Relaxed surfaces of La2NiIrO6 (P21/c)

Miller indices refer to the conventional cell with roughly a = 5.6 Å, b = 5.8 Å, c = 9.7 Å, beta = 124.8°. A slab's termination, or an adsorbate's site, needn't be the most stable one. Unless it was free, the lattice is the bulk crystal's, which may come from another functional.

A (011) slab with H2O added as an adsorbate (2 H, 8 Ir, 16 La, 8 Ni and 49 O atoms, net moment 8 μB), relaxed in r2SCAN+U with the first 22 atoms held:
83
Lattice="5.5144 9.6899 0 -11.1527 0 0 0 0 24.8494" pbc="T T F"
Ni -5.562 9.61 6.977
Ni -3.089 5.05 7.197
O 0.979 3.827 7.342
O -4.558 3.883 7.309
O -3.637 6.751 7.458
La -3.123 1.785 7.565
La -8.386 2.077 7.595
O 4.403 8.365 7.595
O -0.722 1.499 7.718
O -3.845 9.575 7.661
O 2.437 6.456 7.776
O -1.189 8.28 7.837
O 1.69 9.312 7.819
O -6.062 1.624 7.864
O -1.812 4.006 8.032
La -6.013 6.164 8
La 0.13 6.284 8.012
O -7.274 4.115 8.225
Ir -2.888 8.063 8.734
Ir -0.113 3.144 8.765
Ir 2.769 8.046 8.815
Ir -5.61 3.214 8.93
La -5.549 0.023 9.635
O -3.923 2.195 9.63
O -9.578 2.271 9.567
La 0.008 0.13 9.859
O 0.345 4.77 9.901
O -5.069 4.889 9.931
O -1.83 6.69 9.904
O 1.086 7.556 9.938
O -4.549 7.726 9.939
O -7.268 6.792 10.048
O -2.369 9.513 10.045
O 3.211 9.522 10.159
La -8.417 4.661 10.307
O -1.174 2.472 10.412
O -6.742 2.573 10.426
La -2.735 4.547 10.372
Ni -8.388 1.534 11.126
Ni -2.839 1.485 11.199
Ni -0.137 6.332 11.172
Ni -5.576 6.403 11.184
O -4.53 0.497 11.908
O -10.059 0.579 11.879
La -2.97 8.172 12.003
La 2.741 8.065 12.063
O -8.898 3.204 12.208
O -6.779 5.138 12.347
O 1.546 5.95 12.293
O -3.336 3.153 12.35
O -1.229 4.966 12.386
O -0.62 7.843 12.399
La -0.035 2.847 12.464
O -3.859 5.978 12.481
O -6.041 7.919 12.509
La -5.71 2.985 12.616
O -7.28 0.853 12.682
O -1.681 0.763 12.771
Ir -0.115 9.513 13.421
Ir -8.445 4.723 13.518
Ir -2.781 4.663 13.625
Ir -5.552 9.635 13.567
O 1.59 8.679 14.132
O -3.787 8.85 14.211
La -5.785 6.454 14.396
La 0.304 6.646 14.381
O -5.232 1.458 14.472
O -7.334 3.475 14.494
O 3.044 6.346 14.511
La -2.928 1.113 14.625
O -1.738 3.231 14.61
O -4.355 4.381 14.558
O 0.713 1.584 14.675
La -8.036 1.246 14.776
O 1.088 4.455 14.76
O -2.003 6.056 14.765
O -1.158 8.79 15.027
O 4.528 8.994 15.227
Ni -0.033 3.162 15.381
Ni -2.781 7.677 15.353
H 5.139 9.102 15.968
O -4.337 7.029 16.336
H -4.085 6.259 16.856

A (011) slab with NH3 added as an adsorbate (3 H, 8 Ir, 16 La, 1 N, 8 Ni and 48 O atoms, net moment 8 μB), relaxed in r2SCAN+U with the first 22 atoms held:
84
Lattice="5.5144 9.6899 0 -11.1527 0 0 0 0 24.8494" pbc="T T F"
Ni -5.562 9.61 6.977
Ni -3.089 5.05 7.197
O 0.979 3.827 7.342
O -4.558 3.883 7.309
O -3.637 6.751 7.458
La -3.123 1.785 7.565
La -8.386 2.077 7.595
O 4.403 8.365 7.595
O -0.722 1.499 7.718
O -3.845 9.575 7.661
O 2.437 6.456 7.776
O -1.189 8.28 7.837
O 1.69 9.312 7.819
O -6.062 1.624 7.864
O -1.812 4.006 8.032
La -6.013 6.164 8
La 0.13 6.284 8.012
O -7.274 4.115 8.225
Ir -2.888 8.063 8.734
Ir -0.113 3.144 8.765
Ir 2.769 8.046 8.815
Ir -5.61 3.214 8.93
La -5.548 0.028 9.626
O -3.928 2.186 9.628
O -9.578 2.263 9.572
La 0.016 0.145 9.868
O 0.355 4.774 9.889
O -5.061 4.894 9.912
O -1.83 6.713 9.93
O 1.085 7.557 9.945
O -4.56 7.733 9.925
O -7.275 6.778 10.049
O -2.373 9.522 10.042
O 3.225 9.532 10.144
La -8.409 4.639 10.325
O -1.18 2.473 10.406
La -2.729 4.564 10.386
O -6.723 2.584 10.451
Ni -8.377 1.532 11.143
Ni -2.843 1.482 11.204
Ni -0.129 6.319 11.179
Ni -5.571 6.389 11.163
O -4.501 0.424 11.878
O -10.039 0.543 11.936
La -2.969 8.136 11.95
La 2.705 8.076 12.039
O -8.928 3.167 12.222
O -3.329 3.192 12.292
O 1.576 5.925 12.303
O -1.141 4.979 12.416
O -6.776 5.141 12.394
O -3.895 6 12.447
O -0.638 7.805 12.439
O -6.057 7.936 12.446
La -0.098 2.85 12.478
O -7.28 0.832 12.701
La -5.661 2.983 12.693
O -1.633 0.747 12.773
Ir -0.09 9.494 13.409
Ir -8.452 4.664 13.537
Ir -2.798 4.641 13.603
Ir -5.588 9.557 13.579
O 1.566 8.592 14.133
La -5.809 6.435 14.325
La 0.32 6.54 14.345
O -3.88 8.692 14.3
O -5.15 1.401 14.453
O -7.358 3.406 14.527
O 0.664 1.508 14.637
O -1.783 3.132 14.592
O -4.472 4.421 14.565
O 3.04 6.267 14.553
La -2.821 0.93 14.817
La -8.099 1.241 14.751
O 1.096 4.355 14.796
O -2.056 5.952 14.899
O -1.145 8.84 15.035
O 4.494 8.861 15.01
Ni -2.599 7.656 15.147
Ni -0.104 3.108 15.365
H -4.079 3.288 16.069
N -3.766 2.619 16.798
H -4.594 2.347 17.317
H -3.177 3.149 17.43

A (011) slab with NH3 added as an adsorbate (3 H, 8 Ir, 16 La, 1 N, 8 Ni and 48 O atoms, net moment 6 μB), relaxed in r2SCAN+U with the first 22 atoms held:
84
Lattice="5.5144 9.6899 0 -11.1527 0 0 0 0 24.8494" pbc="T T F"
Ni -5.562 9.61 6.977
Ni -3.089 5.05 7.197
O 0.979 3.827 7.342
O -4.558 3.883 7.309
O -3.637 6.751 7.458
La -3.123 1.785 7.565
La -8.386 2.077 7.595
O 4.403 8.365 7.595
O -0.722 1.499 7.718
O -3.845 9.575 7.661
O 2.437 6.456 7.776
O -1.189 8.28 7.837
O 1.69 9.312 7.819
O -6.062 1.624 7.864
O -1.812 4.006 8.032
La -6.013 6.164 8
La 0.13 6.284 8.012
O -7.274 4.115 8.225
Ir -2.888 8.063 8.734
Ir -0.113 3.144 8.765
Ir 2.769 8.046 8.815
Ir -5.61 3.214 8.93
La -5.551 0.036 9.626
O -3.928 2.181 9.622
O -9.572 2.263 9.567
La 0.02 0.169 9.879
O 0.358 4.78 9.884
O -5.065 4.899 9.912
O -1.834 6.705 9.925
O 1.084 7.562 9.946
O -4.56 7.744 9.935
O -2.372 9.522 10.045
O -7.273 6.779 10.05
O 3.227 9.536 10.136
La -8.409 4.635 10.312
O -1.165 2.481 10.422
La -2.733 4.546 10.402
O -6.718 2.578 10.454
Ni -8.373 1.529 11.141
Ni -2.841 1.49 11.192
Ni -0.141 6.321 11.16
Ni -5.564 6.389 11.172
O -4.495 0.421 11.894
La -2.975 8.136 11.95
O -10.039 0.545 11.956
La 2.694 8.061 12.002
O -8.913 3.166 12.194
O -3.389 3.156 12.282
O 1.568 5.911 12.281
O -1.191 5.005 12.421
O -6.779 5.165 12.42
O -3.86 5.983 12.441
O -0.639 7.815 12.42
La -0.082 2.897 12.547
O -6.057 7.927 12.461
O -1.64 0.716 12.746
O -7.287 0.831 12.711
La -5.694 2.994 12.715
Ir -0.098 9.49 13.412
Ir -8.488 4.646 13.529
Ir -2.834 4.616 13.622
Ir -5.594 9.555 13.581
O 1.564 8.573 14.106
La -5.884 6.422 14.349
La 0.286 6.511 14.302
O -3.882 8.712 14.312
O -5.157 1.394 14.481
O -1.832 3.119 14.506
O -7.416 3.386 14.545
O 0.609 1.525 14.641
O 0.956 4.286 14.607
O -4.503 4.496 14.578
O 2.958 6.216 14.62
La -2.838 0.913 14.692
La -8.126 1.223 14.756
O -2.081 5.931 15.012
O -1.165 8.818 15.024
O 4.463 8.856 15.001
Ni -2.637 7.644 15.171
Ni -0.168 3.013 15.54
H -1.457 4.924 16.345
N -0.876 4.273 16.923
H -0.165 4.804 17.415
H -1.485 3.866 17.625

A (011) slab with NH3 added as an adsorbate (3 H, 8 Ir, 16 La, 1 N, 8 Ni and 48 O atoms, net moment 6 μB), relaxed in r2SCAN+U with the first 22 atoms held:
84
Lattice="5.5144 9.6899 0 -11.1527 0 0 0 0 24.8494" pbc="T T F"
Ni -5.562 9.61 6.977
Ni -3.089 5.05 7.197
O 0.979 3.827 7.342
O -4.558 3.883 7.309
O -3.637 6.751 7.458
La -3.123 1.785 7.565
La -8.386 2.077 7.595
O 4.403 8.365 7.595
O -0.722 1.499 7.718
O -3.845 9.575 7.661
O 2.437 6.456 7.776
O -1.189 8.28 7.837
O 1.69 9.312 7.819
O -6.062 1.624 7.864
O -1.812 4.006 8.032
La -6.013 6.164 8
La 0.13 6.284 8.012
O -7.274 4.115 8.225
Ir -2.888 8.063 8.734
Ir -0.113 3.144 8.765
Ir 2.769 8.046 8.815
Ir -5.61 3.214 8.93
La -5.552 0.036 9.634
O -3.926 2.194 9.628
O -9.578 2.255 9.568
La 0.013 0.142 9.877
O 0.367 4.77 9.885
O -5.069 4.902 9.907
O -1.831 6.696 9.908
O 1.088 7.563 9.942
O -4.549 7.735 9.933
O -7.271 6.788 10.049
O -2.368 9.514 10.05
O 3.212 9.547 10.141
La -8.398 4.642 10.313
O -1.177 2.482 10.416
La -2.743 4.563 10.397
O -6.71 2.577 10.46
Ni -8.378 1.527 11.141
Ni -2.847 1.509 11.205
Ni -0.126 6.303 11.156
Ni -5.566 6.396 11.159
O -10.047 0.55 11.939
O -4.507 0.48 11.916
La -2.944 8.136 11.985
La 2.668 8.082 12.001
O -8.918 3.182 12.177
O -3.371 3.206 12.342
O 1.583 5.917 12.286
O -1.162 4.965 12.394
O -6.781 5.144 12.403
O -3.878 5.996 12.441
O -0.602 7.822 12.353
O -6.087 7.963 12.419
La -0.064 2.878 12.48
O -7.301 0.822 12.712
La -5.707 2.973 12.746
O -1.644 0.781 12.758
Ir -0.114 9.477 13.406
Ir -8.476 4.648 13.533
Ir -2.793 4.657 13.643
Ir -5.595 9.577 13.578
O 1.561 8.602 14.112
La -5.872 6.481 14.277
La 0.295 6.56 14.325
O -3.905 8.724 14.271
O -5.22 1.357 14.532
O -7.434 3.349 14.532
O 0.673 1.507 14.646
O -4.475 4.474 14.624
O 2.995 6.231 14.593
La -2.859 0.963 14.706
O -1.846 3.132 14.7
O 1.018 4.341 14.71
La -8.076 1.141 14.807
O -1.952 5.907 14.9
O -1.248 8.683 14.921
O 4.439 8.901 14.991
Ni -2.787 7.527 15.246
Ni -0.122 3.079 15.379
H -4.079 5.483 16.114
N -3.89 6.388 16.602
H -4.697 6.675 17.149
H -3.148 6.189 17.263

A (011) slab with NH3 added as an adsorbate (3 H, 8 Ir, 16 La, 1 N, 8 Ni and 48 O atoms, net moment 8 μB), relaxed in r2SCAN+U with the first 22 atoms held:
84
Lattice="5.5144 9.6899 0 -11.1527 0 0 0 0 24.8494" pbc="T T F"
Ni -5.562 9.61 6.977
Ni -3.089 5.05 7.197
O 0.979 3.827 7.342
O -4.558 3.883 7.309
O -3.637 6.751 7.458
La -3.123 1.785 7.565
La -8.386 2.077 7.595
O 4.403 8.365 7.595
O -0.722 1.499 7.718
O -3.845 9.575 7.661
O 2.437 6.456 7.776
O -1.189 8.28 7.837
O 1.69 9.312 7.819
O -6.062 1.624 7.864
O -1.812 4.006 8.032
La -6.013 6.164 8
La 0.13 6.284 8.012
O -7.274 4.115 8.225
Ir -2.888 8.063 8.734
Ir -0.113 3.144 8.765
Ir 2.769 8.046 8.815
Ir -5.61 3.214 8.93
La -5.552 0.036 9.626
O -3.928 2.183 9.623
O -9.573 2.262 9.567
La 0.022 0.169 9.881
O 0.355 4.781 9.883
O -5.062 4.896 9.915
O -1.837 6.705 9.928
O 1.081 7.563 9.944
O -4.56 7.743 9.933
O -7.273 6.777 10.049
O -2.372 9.521 10.045
O 3.228 9.536 10.136
La -8.413 4.634 10.309
O -1.163 2.482 10.423
La -2.73 4.546 10.408
O -6.719 2.579 10.454
Ni -8.374 1.53 11.14
Ni -2.837 1.49 11.188
Ni -0.141 6.323 11.16
Ni -5.565 6.389 11.17
O -4.491 0.426 11.895
La -2.976 8.136 11.949
O -10.032 0.542 11.96
La 2.698 8.058 12.002
O -8.92 3.167 12.192
O -3.376 3.148 12.295
O 1.569 5.915 12.273
O -1.188 5.009 12.425
O -6.779 5.162 12.418
O -3.864 5.989 12.445
O -0.639 7.82 12.419
O -6.061 7.927 12.456
La -0.083 2.89 12.552
O -1.625 0.724 12.742
O -7.283 0.834 12.706
La -5.691 3 12.711
Ir -0.096 9.494 13.409
Ir -8.489 4.652 13.521
Ir -2.829 4.62 13.625
Ir -5.591 9.55 13.585
O 1.568 8.579 14.103
La -5.878 6.427 14.346
La 0.287 6.52 14.303
O -3.886 8.702 14.317
O -5.162 1.4 14.478
O -1.812 3.13 14.534
O -7.419 3.39 14.542
O 0.945 4.304 14.608
O -4.502 4.495 14.575
O 2.964 6.222 14.609
La -2.844 0.929 14.671
O 0.623 1.52 14.658
La -8.118 1.226 14.752
O -2.073 5.934 15.022
O -1.163 8.825 15.023
O 4.457 8.864 15.002
Ni -2.627 7.648 15.176
Ni -0.151 3.048 15.553
H -1.476 4.923 16.384
N -0.923 4.279 16.995
H -0.268 4.822 17.546
H -1.576 3.855 17.643

A (011) slab (8 Ir, 16 La, 8 Ni and 48 O atoms, net moment 8 μB), relaxed in r2SCAN+U with the first 22 atoms held:
80
Lattice="5.5144 9.6899 0 -11.1527 0 0 0 0 24.8494" pbc="T T F"
Ni -5.562 9.61 6.977
Ni -3.089 5.05 7.197
O 0.979 3.827 7.342
O -4.558 3.883 7.309
O -3.637 6.751 7.458
La -3.123 1.785 7.565
La -8.386 2.077 7.595
O 4.403 8.365 7.595
O -0.722 1.499 7.718
O -3.845 9.575 7.661
O 2.437 6.456 7.776
O -1.189 8.28 7.837
O 1.69 9.312 7.819
O -6.062 1.624 7.864
O -1.812 4.006 8.032
La -6.013 6.164 8
La 0.13 6.284 8.012
O -7.274 4.115 8.225
Ir -2.888 8.063 8.734
Ir -0.113 3.144 8.765
Ir 2.769 8.046 8.815
Ir -5.61 3.214 8.93
La -5.548 0.03 9.629
O -3.928 2.186 9.627
O -9.577 2.261 9.57
La 0.017 0.148 9.866
O 0.353 4.773 9.891
O -5.063 4.895 9.909
O -1.83 6.709 9.926
O 1.085 7.558 9.946
O -4.561 7.735 9.925
O -7.273 6.78 10.048
O -2.37 9.521 10.044
O 3.224 9.531 10.147
La -8.408 4.641 10.315
O -1.178 2.472 10.409
La -2.732 4.565 10.394
O -6.719 2.582 10.452
Ni -8.375 1.53 11.145
Ni -2.844 1.483 11.199
Ni -0.136 6.318 11.177
Ni -5.569 6.388 11.166
O -4.502 0.435 11.892
O -10.043 0.543 11.933
La -2.974 8.141 11.954
La 2.704 8.062 12.03
O -8.929 3.174 12.198
O -3.33 3.18 12.304
O 1.567 5.924 12.294
O -1.138 4.973 12.432
O -6.792 5.147 12.394
O -3.876 5.994 12.419
O -0.642 7.811 12.433
La -0.081 2.865 12.476
O -6.057 7.931 12.456
O -7.29 0.834 12.718
La -5.671 2.986 12.713
O -1.643 0.751 12.772
Ir -0.096 9.491 13.413
Ir -8.473 4.661 13.529
Ir -2.82 4.64 13.611
Ir -5.591 9.562 13.58
O 1.566 8.585 14.116
La -5.833 6.421 14.333
La 0.301 6.534 14.341
O -3.883 8.712 14.308
O -5.158 1.392 14.478
O -7.391 3.396 14.522
O -4.519 4.426 14.507
O 0.658 1.52 14.622
O 3.015 6.255 14.56
La -2.836 0.938 14.745
O -1.859 3.128 14.684
La -8.093 1.232 14.78
O 1.055 4.342 14.763
O -2.081 5.956 14.888
O -1.145 8.82 15.035
O 4.472 8.879 15.003
Ni -2.616 7.659 15.15
Ni -0.142 3.098 15.366

A (011) slab with OH added as an adsorbate (1 H, 8 Ir, 16 La, 8 Ni and 49 O atoms, net moment 9 μB), relaxed in r2SCAN+U with the first 22 atoms held:
82
Lattice="5.5144 9.6899 0 -11.1527 0 0 0 0 24.8494" pbc="T T F"
Ni -5.562 9.61 6.977
Ni -3.089 5.05 7.197
O 0.979 3.827 7.342
O -4.558 3.883 7.309
O -3.637 6.751 7.458
La -3.123 1.785 7.565
La -8.386 2.077 7.595
O 4.403 8.365 7.595
O -0.722 1.499 7.718
O -3.845 9.575 7.661
O 2.437 6.456 7.776
O -1.189 8.28 7.837
O 1.69 9.312 7.819
O -6.062 1.624 7.864
O -1.812 4.006 8.032
La -6.013 6.164 8
La 0.13 6.284 8.012
O -7.274 4.115 8.225
Ir -2.888 8.063 8.734
Ir -0.113 3.144 8.765
Ir 2.769 8.046 8.815
Ir -5.61 3.214 8.93
La -5.543 0.03 9.62
O -3.928 2.183 9.627
O -9.575 2.263 9.564
La 0.004 0.15 9.875
O 0.35 4.782 9.888
O -5.082 4.901 9.912
O -1.827 6.717 9.931
O -4.559 7.735 9.924
O 1.089 7.554 9.955
O -2.36 9.521 10.039
O -7.278 6.783 10.051
O 3.211 9.538 10.149
La -2.747 4.553 10.337
La -8.415 4.653 10.312
O -1.175 2.482 10.417
O -6.719 2.571 10.445
Ni -8.377 1.518 11.143
Ni -2.84 1.496 11.22
Ni -0.14 6.319 11.188
Ni -5.574 6.396 11.172
O -4.508 0.435 11.887
O -10.028 0.523 11.908
La -2.937 8.137 11.952
La 2.658 8.1 12.034
O -8.902 3.177 12.165
O -3.388 3.222 12.257
O 1.545 5.903 12.325
O -1.286 5.004 12.355
O -6.793 5.138 12.445
O -6.096 7.92 12.434
La -0.069 2.885 12.534
O -3.909 6.024 12.456
O -0.605 7.797 12.476
O -7.276 0.819 12.733
La -5.711 2.935 12.689
O -1.619 0.743 12.795
Ir -0.061 9.493 13.446
Ir -8.506 4.615 13.539
Ir -2.827 4.642 13.586
Ir -5.552 9.534 13.555
O 1.605 8.608 14.159
La -5.924 6.464 14.328
O -3.846 8.688 14.307
O -1.781 3.204 14.425
La 0.364 6.528 14.417
O -5.116 1.402 14.484
O 0.749 1.477 14.523
O -7.392 3.363 14.527
O -4.413 4.452 14.529
O 0.888 4.235 14.608
O 2.949 6.183 14.646
La -8.049 1.192 14.828
La -2.722 0.96 14.867
O -2.022 5.933 14.858
O 4.516 8.808 14.972
Ni -2.586 7.626 15.129
O -1.107 8.8 15.066
Ni -0.16 2.911 15.511
O -1.207 1.81 16.671
H -0.671 1.087 17.015

A (011) slab with OH added as an adsorbate (1 H, 8 Ir, 16 La, 8 Ni and 49 O atoms, net moment 7 μB), relaxed in r2SCAN+U with the first 22 atoms held:
82
Lattice="5.5144 9.6899 0 -11.1527 0 0 0 0 24.8494" pbc="T T F"
Ni -5.562 9.61 6.977
Ni -3.089 5.05 7.197
O 0.979 3.827 7.342
O -4.558 3.883 7.309
O -3.637 6.751 7.458
La -3.123 1.785 7.565
La -8.386 2.077 7.595
O 4.403 8.365 7.595
O -0.722 1.499 7.718
O -3.845 9.575 7.661
O 2.437 6.456 7.776
O -1.189 8.28 7.837
O 1.69 9.312 7.819
O -6.062 1.624 7.864
O -1.812 4.006 8.032
La -6.013 6.164 8
La 0.13 6.284 8.012
O -7.274 4.115 8.225
Ir -2.888 8.063 8.734
Ir -0.113 3.144 8.765
Ir 2.769 8.046 8.815
Ir -5.61 3.214 8.93
La -5.542 0.03 9.62
O -3.928 2.181 9.626
O -9.575 2.264 9.565
La 0.003 0.151 9.875
O 0.351 4.781 9.889
O -5.081 4.902 9.91
O -1.825 6.717 9.93
O -4.559 7.736 9.924
O 1.088 7.554 9.955
O -2.361 9.523 10.037
O -7.279 6.781 10.051
O 3.211 9.537 10.149
La -2.745 4.553 10.334
La -8.415 4.652 10.314
O -1.173 2.479 10.416
O -6.721 2.573 10.445
Ni -8.377 1.52 11.14
Ni -2.839 1.495 11.22
Ni -0.139 6.323 11.189
Ni -5.574 6.392 11.173
O -4.51 0.431 11.888
O -10.031 0.527 11.913
La -2.94 8.142 11.95
La 2.66 8.102 12.038
O -8.894 3.177 12.177
O -3.399 3.223 12.249
O 1.548 5.905 12.325
O -1.28 4.988 12.351
O -6.784 5.137 12.444
O -6.092 7.912 12.435
La -0.063 2.883 12.535
O -3.889 6.026 12.453
O -0.612 7.794 12.478
O -7.276 0.819 12.726
La -5.709 2.933 12.688
O -1.632 0.73 12.794
Ir -0.065 9.492 13.446
Ir -8.497 4.625 13.543
Ir -2.824 4.64 13.576
Ir -5.562 9.53 13.554
O 1.596 8.605 14.164
La -5.918 6.46 14.33
O -3.846 8.696 14.304
O -1.776 3.185 14.408
La 0.359 6.526 14.417
O -5.115 1.4 14.482
O 0.706 1.484 14.53
O -7.39 3.37 14.534
O -4.408 4.443 14.52
O 0.901 4.246 14.619
O 2.954 6.193 14.647
La -8.073 1.201 14.807
La -2.729 0.953 14.873
O -2.03 5.931 14.87
O 4.509 8.798 14.969
Ni -2.589 7.63 15.13
O -1.119 8.81 15.064
Ni -0.193 2.922 15.539
O -1.276 1.835 16.726
H -0.759 1.149 17.158

A (011) slab with O added as an adsorbate (8 Ir, 16 La, 8 Ni and 49 O atoms, net moment 6 μB), relaxed in r2SCAN+U with the first 22 atoms held:
81
Lattice="5.5144 9.6899 0 -11.1527 0 0 0 0 24.8494" pbc="T T F"
Ni -5.562 9.61 6.977
Ni -3.089 5.05 7.197
O 0.979 3.827 7.342
O -4.558 3.883 7.309
O -3.637 6.751 7.458
La -3.123 1.785 7.565
La -8.386 2.077 7.595
O 4.403 8.365 7.595
O -0.722 1.499 7.718
O -3.845 9.575 7.661
O 2.437 6.456 7.776
O -1.189 8.28 7.837
O 1.69 9.312 7.819
O -6.062 1.624 7.864
O -1.812 4.006 8.032
La -6.013 6.164 8
La 0.13 6.284 8.012
O -7.274 4.115 8.225
Ir -2.888 8.063 8.734
Ir -0.113 3.144 8.765
Ir 2.769 8.046 8.815
Ir -5.61 3.214 8.93
La -5.546 0.034 9.637
O -3.918 2.213 9.642
O -9.583 2.254 9.583
La 0.014 0.143 9.88
O 0.33 4.781 9.891
O -5.058 4.884 9.918
O -1.852 6.701 9.931
O 1.077 7.567 9.93
O -4.556 7.73 9.922
O -7.287 6.78 10.033
O -2.357 9.492 10.076
O 3.217 9.52 10.163
La -8.433 4.656 10.268
O -6.734 2.542 10.421
O -1.168 2.497 10.407
La -2.735 4.536 10.391
Ni -5.588 6.41 11.135
Ni -8.367 1.492 11.193
Ni -2.805 1.492 11.188
Ni -0.154 6.37 11.153
O -9.996 0.404 11.929
O -4.48 0.485 11.906
La -2.918 8.088 12
La 2.642 8.086 12.082
O -8.825 3.207 12.181
O 1.514 5.937 12.219
O -6.718 5.178 12.316
O -1.251 5.061 12.383
O -3.875 5.904 12.427
O -6.142 7.904 12.433
La -0.015 2.985 12.532
O -3.263 3.113 12.461
O -0.586 7.866 12.463
La -5.691 2.974 12.591
O -1.521 0.887 12.725
O -7.283 0.879 12.794
Ir -8.432 4.769 13.412
Ir -5.608 9.535 13.522
Ir -0.14 9.624 13.469
Ir -2.732 4.691 13.672
O -4.196 8.275 14.234
O 1.491 8.755 14.155
O 0.741 1.495 14.328
La -5.845 6.341 14.293
O 0.981 4.389 14.421
O 2.959 6.426 14.396
La 0.297 6.607 14.375
O -5.208 1.594 14.501
O -7.142 3.768 14.461
La -2.908 1.305 14.566
O -1.568 3.311 14.636
O -4.274 4.434 14.65
O -2.054 6.173 14.823
O 4.388 9.054 14.876
O -1.233 9.091 15.085
La -8.05 1.716 15.192
Ni -2.625 7.913 15.161
Ni 0.301 2.972 15.589
O -9.441 2.434 16.642

A (011) slab (8 Ir, 16 La, 8 Ni and 48 O atoms, net moment 12 μB), relaxed in r2SCAN+U with the first 22 atoms held:
80
Lattice="5.5144 9.6899 0 -11.1527 0 0 0 0 24.8494" pbc="T T F"
Ni -5.562 9.61 6.977
Ni -3.089 5.05 7.197
O 0.979 3.827 7.342
O -4.558 3.883 7.309
O -3.637 6.751 7.458
La -3.123 1.785 7.565
La -8.386 2.077 7.595
O 4.403 8.365 7.595
O -0.722 1.499 7.718
O -3.845 9.575 7.661
O 2.437 6.456 7.776
O -1.189 8.28 7.837
O 1.69 9.312 7.819
O -6.062 1.624 7.864
O -1.812 4.006 8.032
La -6.013 6.164 8
La 0.13 6.284 8.012
O -7.274 4.115 8.225
Ir -2.888 8.063 8.734
Ir -0.113 3.144 8.765
Ir 2.769 8.046 8.815
Ir -5.61 3.214 8.93
La -5.546 0.037 9.646
O -3.917 2.21 9.626
O -9.579 2.261 9.569
La 0.025 0.14 9.871
O 0.352 4.769 9.9
O -5.076 4.901 9.925
O -1.835 6.693 9.912
O 1.085 7.552 9.941
O -4.548 7.73 9.946
O -2.369 9.519 10.047
O -7.27 6.788 10.052
O 3.232 9.549 10.126
La -8.409 4.657 10.306
O -1.173 2.486 10.418
O -6.726 2.571 10.444
La -2.75 4.552 10.367
Ni -8.383 1.531 11.142
Ni -2.839 1.496 11.198
Ni -0.143 6.309 11.173
Ni -5.571 6.399 11.18
O -4.479 0.462 11.858
O -10.047 0.561 11.933
La 2.643 8.099 11.996
La -2.927 8.157 11.975
O -8.908 3.2 12.172
O -3.355 3.191 12.331
O 1.557 5.923 12.295
O -1.259 4.971 12.427
O -6.757 5.158 12.433
O -0.637 7.767 12.424
La -0.05 2.867 12.473
O -3.855 5.991 12.486
O -6.086 7.946 12.453
O -7.306 0.838 12.718
La -5.707 2.936 12.674
O -1.618 0.764 12.768
Ir -0.112 9.501 13.432
Ir -8.474 4.67 13.522
Ir -5.574 9.573 13.584
Ir -2.818 4.635 13.652
O 1.576 8.608 14.12
La -5.913 6.51 14.336
O -3.867 8.724 14.316
La 0.294 6.606 14.363
O -5.199 1.487 14.516
O -7.396 3.408 14.518
O 0.71 1.503 14.642
O -1.781 3.158 14.593
O 0.985 4.359 14.647
O -4.399 4.465 14.59
O 2.982 6.249 14.598
La -2.928 0.964 14.671
La -7.966 1.192 14.841
O -2.041 5.947 14.918
O 4.466 8.878 14.988
O -1.133 8.792 15.118
Ni -2.629 7.646 15.169
Ni -0.074 3.055 15.378

A (011) slab with O2H added as an adsorbate (1 H, 8 Ir, 16 La, 8 Ni and 50 O atoms, net moment 7 μB), relaxed in r2SCAN+U with the first 22 atoms held:
83
Lattice="5.5144 9.6899 0 -11.1527 0 0 0 0 24.8494" pbc="T T F"
Ni -5.562 9.61 6.977
Ni -3.089 5.05 7.197
O 0.979 3.827 7.342
O -4.558 3.883 7.309
O -3.637 6.751 7.458
La -3.123 1.785 7.565
La -8.386 2.077 7.595
O 4.403 8.365 7.595
O -0.722 1.499 7.718
O -3.845 9.575 7.661
O 2.437 6.456 7.776
O -1.189 8.28 7.837
O 1.69 9.312 7.819
O -6.062 1.624 7.864
O -1.812 4.006 8.032
La -6.013 6.164 8
La 0.13 6.284 8.012
O -7.274 4.115 8.225
Ir -2.888 8.063 8.734
Ir -0.113 3.144 8.765
Ir 2.769 8.046 8.815
Ir -5.61 3.214 8.93
La -5.548 0.031 9.642
O -9.584 2.248 9.581
O -3.92 2.207 9.642
La 0.02 0.147 9.883
O 0.34 4.785 9.878
O -5.055 4.877 9.925
O -1.85 6.706 9.925
O 1.079 7.573 9.929
O -4.562 7.729 9.924
O -7.29 6.778 10.036
O -2.366 9.491 10.083
O 3.226 9.514 10.166
La -8.433 4.649 10.276
O -6.742 2.543 10.424
O -1.158 2.495 10.41
La -2.714 4.544 10.402
Ni -5.598 6.409 11.134
Ni -0.143 6.371 11.14
Ni -8.384 1.496 11.19
Ni -2.796 1.485 11.173
O -4.471 0.482 11.917
O -10.007 0.391 11.96
La -2.939 8.063 11.988
La 2.661 8.088 12.102
O -8.873 3.194 12.193
O 1.527 5.951 12.229
O -6.743 5.164 12.306
O -3.226 3.1 12.435
O -1.168 5.069 12.36
O -3.907 5.898 12.4
O -0.601 7.873 12.437
O -6.142 7.911 12.462
La -5.646 3.003 12.561
La -0.056 2.979 12.555
O -1.518 0.888 12.728
O -7.312 0.876 12.791
Ir -8.441 4.761 13.421
Ir -0.157 9.601 13.461
Ir -2.732 4.695 13.645
Ir -5.62 9.529 13.55
O 1.454 8.733 14.169
La -5.757 6.236 14.292
La 0.271 6.566 14.321
O -4.224 8.257 14.258
O 0.789 1.476 14.409
O -7.173 3.7 14.44
O 3.003 6.407 14.396
La -2.982 1.371 14.523
O -5.309 1.574 14.488
O 1.012 4.363 14.519
O -4.365 4.309 14.584
O -1.579 3.247 14.722
O -2.088 6.156 14.822
O 4.372 9.165 14.922
La -7.99 1.651 15.008
O -1.299 9.119 15.087
Ni -2.646 7.886 15.169
Ni 0.169 2.964 15.555
O -9.66 2.234 16.795
O -8.619 3.15 17.298
H -8.57 2.859 18.217
